Relaxed structures from a DFT study of In on C's site in SiC (P63mc); 4H polytype, hexagonal (h) C site

They can include metastable forms, forms that only their symmetry keeps from distorting, and reference structures, such as a clean host or a free molecule. Many lattices were held, and may come from another functional.

A supercell with the defect (35 C, 1 In and 36 Si atoms, charge +2, net moment 3 μB), relaxed in r2SCAN:
72
Lattice="9.228 0 0 4.614 7.9917 0 0 0 10.0714" pbc="T T T"
Si 4.616 2.66 0.01
Si 3.075 5.328 0.01
Si 6.156 5.328 0.01
Si 9.23 5.331 0
Si 7.695 7.988 0
Si 10.763 7.988 0
C 1.585 2.688 1.81
C 7.646 2.689 1.81
C 4.615 7.938 1.81
C 4.616 2.665 1.887
C 3.079 5.325 1.887
C 6.151 5.325 1.887
C 9.23 5.326 1.893
C 7.691 7.991 1.893
C 10.768 7.991 1.893
Si 9.229 1.774 2.011
Si 3.087 1.774 2.496
Si 6.144 1.774 2.496
Si 4.616 4.438 2.509
Si 7.687 4.447 2.496
Si 10.772 4.447 2.496
Si 6.158 7.094 2.496
Si 9.229 7.102 2.52
Si 12.3 7.094 2.496
In 9.23 1.775 4.35
C 3.121 1.765 4.399
C 6.11 1.766 4.399
C 4.616 4.438 4.409
C 7.678 4.481 4.399
C 10.782 4.481 4.398
C 6.183 7.069 4.399
C 9.229 7.102 4.41
C 12.276 7.069 4.399
Si 4.615 2.666 5.038
Si 3.081 5.325 5.038
Si 6.15 5.325 5.038
Si 9.23 5.34 5.046
Si 7.703 7.983 5.046
Si 10.755 7.984 5.046
Si 1.882 2.86 5.202
Si 7.349 2.86 5.202
Si 4.615 7.595 5.202
C 4.615 2.662 6.923
C 3.077 5.327 6.923
C 6.154 5.326 6.923
C 9.23 5.33 6.92
C 7.695 7.988 6.92
C 10.764 7.989 6.92
C 1.57 2.68 7.001
C 7.661 2.68 7.001
C 4.615 7.955 7.001
Si 1.56 0.874 7.563
Si 4.615 0.885 7.562
Si 7.671 0.875 7.563
Si 3.114 3.571 7.598
Si 6.117 3.572 7.598
Si 9.23 3.575 7.563
Si 4.615 6.172 7.598
Si 7.693 6.215 7.562
Si 10.766 6.215 7.562
C 1.545 0.883 9.439
C 7.686 0.884 9.439
C 9.23 3.557 9.439
C 4.615 0.888 9.451
C 3.106 3.567 9.453
C 6.125 3.567 9.453
C 4.616 6.181 9.453
C 7.69 6.213 9.451
C 10.769 6.213 9.451
Si 1.57 2.68 9.998
Si 7.661 2.68 9.998
Si 4.615 7.955 9.998

A supercell with the defect (127 C, 1 In and 128 Si atoms, charge +2, net moment 3 μB), relaxed in r2SCAN:
256
Lattice="12.304 0 0 6.152 10.6556 0 0 0 20.1428" pbc="T T T"
C 1.584 2.691 1.803
C 10.72 2.692 1.804
C 6.153 10.602 1.804
C 3.074 0.001 1.888
C 6.152 0 1.884
C 9.23 0.001 1.888
C 4.619 2.669 1.873
C 7.685 2.669 1.873
C 3.083 5.329 1.873
C 6.152 5.328 1.877
C 9.221 5.329 1.873
C 12.304 5.326 1.888
C 4.616 7.984 1.873
C 7.688 7.984 1.873
C 10.765 7.991 1.884
C 13.842 7.991 1.884
Si 12.305 1.777 2.024
Si 3.094 1.779 2.49
Si 6.153 1.777 2.502
Si 9.211 1.78 2.49
Si 4.619 4.443 2.505
Si 7.686 4.443 2.505
Si 10.755 4.455 2.492
Si 13.854 4.454 2.491
Si 6.153 7.099 2.505
Si 9.228 7.104 2.504
Si 12.305 7.109 2.513
Si 15.381 7.104 2.502
Si 7.697 9.751 2.492
Si 10.77 9.766 2.513
Si 13.84 9.766 2.513
Si 16.913 9.751 2.49
C 3.149 1.774 4.402
C 6.154 1.769 4.402
C 9.159 1.775 4.402
In 12.301 1.773 4.377
C 4.622 4.445 4.409
C 7.687 4.446 4.409
C 10.734 4.502 4.403
C 13.876 4.504 4.402
C 6.155 7.099 4.409
C 9.236 7.109 4.404
C 12.305 7.108 4.41
C 15.375 7.109 4.402
C 7.727 9.709 4.403
C 16.883 9.709 4.402
C 10.77 9.767 4.41
C 13.841 9.768 4.41
Si 4.668 2.675 5.045
Si 7.637 2.676 5.045
Si 6.154 5.329 5.043
Si 12.304 5.347 5.048
Si 3.111 5.369 5.045
Si 9.197 5.372 5.042
Si 4.597 7.941 5.045
Si 7.712 7.943 5.042
Si 10.77 7.994 5.039
Si 13.839 7.995 5.039
Si 9.244 10.646 5.048
Si 15.365 10.647 5.048
Si 12.305 10.651 5.039
Si 1.897 2.871 5.199
Si 10.403 2.876 5.201
Si 6.154 10.233 5.202
C 3.078 -0.001 6.926
C 6.153 0.001 6.923
C 9.227 -0.001 6.925
C 4.62 2.668 6.932
C 7.685 2.668 6.932
C 3.082 5.331 6.932
C 6.152 5.328 6.931
C 9.223 5.332 6.931
C 12.304 5.33 6.926
C 4.615 7.985 6.932
C 7.691 7.985 6.931
C 10.766 7.992 6.923
C 13.843 7.992 6.923
C 1.572 2.684 7.004
C 10.733 2.685 7.004
C 6.153 10.616 7.004
Si 1.557 0.877 7.585
Si 4.62 0.887 7.567
Si 7.684 0.887 7.567
Si 10.747 0.877 7.584
Si 3.115 3.575 7.623
Si 6.151 3.555 7.576
Si 9.187 3.576 7.623
Si 12.304 3.574 7.585
Si 4.617 6.213 7.576
Si 7.686 6.213 7.575
Si 10.763 6.221 7.567
Si 13.844 6.221 7.567
Si 6.152 8.831 7.622
Si 9.231 8.874 7.567
Si 12.304 8.879 7.561
Si 15.376 8.874 7.567
C 12.302 8.878 9.448
C 1.538 0.886 9.461
C 4.612 0.888 9.453
C 7.689 0.888 9.453
C 10.763 0.886 9.461
C 3.087 3.558 9.486
C 6.15 3.551 9.46
C 9.214 3.558 9.486
C 12.302 3.552 9.461
C 4.613 6.214 9.46
C 7.688 6.214 9.459
C 10.763 6.214 9.453
C 13.841 6.214 9.453
C 6.151 8.863 9.486
C 9.225 8.877 9.453
C 15.38 8.878 9.453
Si 1.54 2.665 10.09
Si 4.621 2.661 10.095
Si 7.682 2.661 10.095
Si 10.763 2.665 10.09
Si 6.151 5.327 10.088
Si 9.226 5.335 10.095
Si 12.303 5.331 10.085
Si 15.381 5.335 10.095
Si 7.696 7.985 10.095
Si 10.767 7.992 10.079
Si 13.84 7.992 10.079
Si 16.911 7.985 10.095
Si 6.151 10.652 10.09
Si 9.231 10.653 10.085
Si 12.303 10.653 10.079
Si 15.376 10.653 10.085
C 0 0 11.965
C 3.077 -0.001 11.963
C 6.152 -0.001 11.96
C 9.227 -0.001 11.963
C 1.539 2.664 11.966
C 4.617 2.662 11.97
C 7.688 2.662 11.97
C 10.766 2.664 11.965
C 6.152 5.328 11.966
C 9.228 5.331 11.97
C 12.304 5.329 11.963
C 15.38 5.331 11.97
C 7.693 7.99 11.97
C 10.767 7.992 11.96
C 13.841 7.992 11.96
C 16.915 7.99 11.97
Si 3.078 1.776 12.594
Si 6.153 1.773 12.598
Si 9.228 1.776 12.594
Si 12.305 1.777 12.594
Si 4.615 4.441 12.596
Si 7.691 4.441 12.596
Si 10.768 4.442 12.594
Si 13.843 4.442 12.594
Si 6.153 7.104 12.597
Si 9.233 7.107 12.598
Si 12.305 7.107 12.593
Si 15.378 7.107 12.598
Si 7.693 9.768 12.594
Si 10.769 9.768 12.593
Si 13.841 9.768 12.593
Si 16.918 9.768 12.594
C 3.079 1.777 14.482
C 6.154 1.775 14.483
C 9.23 1.777 14.482
C 12.306 1.778 14.481
C 4.616 4.442 14.484
C 7.692 4.442 14.484
C 10.769 4.443 14.482
C 13.844 4.443 14.482
C 6.154 7.106 14.484
C 9.233 7.107 14.483
C 12.306 7.107 14.482
C 15.379 7.108 14.483
C 7.693 9.77 14.482
C 10.77 9.769 14.482
C 13.843 9.769 14.482
C 16.919 9.77 14.482
Si 0.001 0 15.097
Si 3.08 0 15.1
Si 6.153 0 15.105
Si 9.227 0 15.1
Si 1.54 2.666 15.097
Si 4.617 2.663 15.099
Si 7.69 2.663 15.099
Si 10.767 2.666 15.097
Si 6.153 5.329 15.102
Si 9.23 5.331 15.099
Si 12.305 5.332 15.1
Si 15.381 5.332 15.099
Si 7.694 7.992 15.099
Si 10.769 7.994 15.105
Si 13.842 7.994 15.105
Si 16.917 7.992 15.099
C 6.153 -0.001 16.993
C 1.541 2.666 16.983
C 4.618 2.662 16.984
C 7.687 2.662 16.984
C 10.764 2.666 16.983
C 6.153 5.328 16.988
C 9.229 5.333 16.984
C 12.305 5.332 16.986
C 15.38 5.333 16.984
C 7.695 7.99 16.984
C 10.768 7.993 16.993
C 13.842 7.993 16.993
C 16.915 7.99 16.984
C 6.153 10.653 16.984
C 9.232 10.654 16.986
C 15.377 10.654 16.986
Si 1.542 0.885 17.595
Si 4.615 0.887 17.614
Si 7.689 0.887 17.614
Si 10.761 0.885 17.596
Si 3.086 3.557 17.593
Si 6.152 3.552 17.61
Si 9.218 3.557 17.593
Si 12.304 3.557 17.595
Si 4.614 6.215 17.61
Si 7.689 6.215 17.61
Si 10.766 6.217 17.614
Si 13.842 6.217 17.614
Si 6.152 8.868 17.593
Si 9.229 8.879 17.614
Si 12.304 8.879 17.619
Si 15.379 8.879 17.614
C 1.54 0.884 19.493
C 4.613 0.887 19.514
C 7.688 0.887 19.514
C 10.761 0.884 19.493
C 3.097 3.563 19.481
C 6.15 3.552 19.506
C 9.204 3.564 19.482
C 12.302 3.555 19.493
C 4.614 6.213 19.506
C 7.687 6.213 19.506
C 10.764 6.214 19.514
C 13.841 6.214 19.514
C 6.151 8.852 19.482
C 9.226 8.878 19.514
C 12.302 8.878 19.517
C 15.379 8.878 19.514
Si 1.569 2.682 20.05
Si 10.734 2.682 20.05
Si 4.62 2.666 20.121
Si 7.682 2.666 20.121
Si 3.081 5.332 20.121
Si 6.151 5.327 20.125
Si 9.222 5.332 20.121
Si 12.303 5.331 20.126
Si 4.612 7.983 20.121
Si 7.691 7.984 20.121
Si 10.766 7.992 20.133
Si 13.84 7.992 20.133
Si 6.152 10.619 20.05
Si 9.23 10.653 20.126
Si 12.303 10.654 20.132
Si 15.377 10.653 20.126

A supercell with the defect (35 C, 1 In and 36 Si atoms, charge +2, net moment 3 μB), relaxed in HSE06 with r2SCAN's correction to the forces for the k-mesh:
72
Lattice="9.2062 0 0 4.6031 7.9728 0 0 0 10.0483" pbc="T T T"
Si 4.601 2.653 0.007
Si 6.138 5.315 0.007
Si 12.27 5.315 0.007
C 1.581 2.684 1.801
C 7.627 2.684 1.801
C 4.604 7.919 1.801
C 3.069 0 1.885
C 6.139 0 1.885
C 4.604 2.659 1.881
C 3.071 5.314 1.881
C 6.137 5.314 1.881
C 9.207 5.314 1.885
Si 9.21 1.774 1.982
Si 3.081 1.774 2.487
Si 6.132 1.774 2.487
Si 4.607 4.432 2.5
Si 7.671 4.439 2.487
Si 10.748 4.439 2.487
Si 6.145 7.082 2.487
Si 9.21 7.089 2.511
Si 12.274 7.082 2.487
In 9.214 1.778 4.325
C 3.117 1.768 4.385
C 6.103 1.769 4.385
C 4.61 4.436 4.395
C 7.666 4.477 4.385
C 10.761 4.477 4.385
C 6.173 7.061 4.385
C 9.213 7.093 4.396
C 12.253 7.063 4.385
Si 4.607 2.664 5.021
Si 3.075 5.318 5.021
Si 6.139 5.318 5.021
Si 9.21 5.332 5.031
Si 7.687 7.97 5.031
Si 10.733 7.97 5.031
Si 1.883 2.86 5.191
Si 7.331 2.861 5.19
Si 4.607 7.578 5.19
C 4.604 2.657 6.901
C 3.07 5.316 6.901
C 6.14 5.316 6.901
C 9.208 5.32 6.901
C 7.677 7.971 6.901
C 10.739 7.972 6.901
C 1.566 2.676 6.984
C 7.643 2.676 6.984
C 4.605 7.938 6.984
Si 1.554 0.872 7.543
Si 4.602 0.882 7.541
Si 7.65 0.872 7.543
Si 9.205 3.566 7.543
Si 7.672 6.2 7.541
Si 10.738 6.2 7.541
Si 3.106 3.564 7.578
Si 6.098 3.564 7.578
Si 4.602 6.156 7.577
C 1.534 0.878 9.415
C 4.598 0.883 9.426
C 7.661 0.878 9.415
C 9.201 3.545 9.415
C 3.094 3.557 9.427
C 6.101 3.556 9.427
C 4.598 6.161 9.427
C 7.665 6.195 9.426
C 10.737 6.195 9.426
Si 1.565 2.675 9.969
Si 7.637 2.675 9.969
Si 9.204 5.318 10.045
Si 4.601 7.933 9.969
Si 7.674 7.969 10.045
Si 10.734 7.969 10.045

A supercell with the defect (35 C, 1 In and 36 Si atoms, charge +2, net moment 3 μB), relaxed in PBEsol with r2SCAN's correction to the forces for the k-mesh:
72
Lattice="9.2371 0 0 4.6185 7.9995 0 0 0 10.0796" pbc="T T T"
Si 4.615 2.661 0.007
Si 6.158 5.333 0.008
Si 12.31 5.332 0.007
C 1.587 2.693 1.811
C 7.65 2.694 1.81
C 4.619 7.943 1.809
C 3.08 0 1.89
C 6.159 0 1.89
C 4.619 2.668 1.886
C 3.081 5.331 1.886
C 6.157 5.332 1.886
C 9.238 5.333 1.89
Si 9.239 1.779 1.99
Si 3.091 1.778 2.495
Si 6.153 1.779 2.495
Si 4.622 4.446 2.507
Si 7.698 4.454 2.495
Si 10.783 4.454 2.495
Si 6.167 7.106 2.495
Si 9.241 7.113 2.518
Si 12.314 7.105 2.495
In 9.247 1.788 4.345
C 3.129 1.771 4.396
C 6.124 1.774 4.395
C 4.626 4.451 4.407
C 7.695 4.495 4.395
C 10.795 4.495 4.396
C 6.197 7.087 4.395
C 9.245 7.118 4.41
C 12.293 7.089 4.396
Si 4.623 2.675 5.037
Si 3.088 5.336 5.038
Si 6.158 5.335 5.038
Si 9.241 5.351 5.046
Si 7.713 7.996 5.046
Si 10.77 7.998 5.045
Si 1.898 2.876 5.21
Si 7.352 2.876 5.207
Si 4.624 7.601 5.207
C 4.619 2.665 6.923
C 6.162 5.334 6.923
C 9.239 5.337 6.922
C 12.316 5.335 6.922
C 7.702 7.997 6.922
C 10.775 7.998 6.922
C 1.568 2.682 7.008
C 7.672 2.683 7.008
C 4.62 7.967 7.008
Si 1.559 0.874 7.567
Si 4.617 0.885 7.564
Si 7.676 0.875 7.566
Si 3.116 3.575 7.599
Si 6.119 3.575 7.599
Si 9.236 3.577 7.567
Si 4.617 6.176 7.598
Si 7.698 6.221 7.564
Si 10.774 6.221 7.564
C 1.539 0.88 9.446
C 7.686 0.881 9.446
C 9.231 3.557 9.446
C 4.612 0.886 9.455
C 3.103 3.568 9.457
C 6.121 3.568 9.457
C 4.613 6.18 9.456
C 7.69 6.216 9.455
C 10.772 6.216 9.455
Si 1.567 2.682 10.002
Si 7.664 2.682 10.001
Si 4.616 7.961 10.001
Si 9.234 5.336 10.076
Si 7.699 7.995 10.076
Si 10.769 7.995 10.076
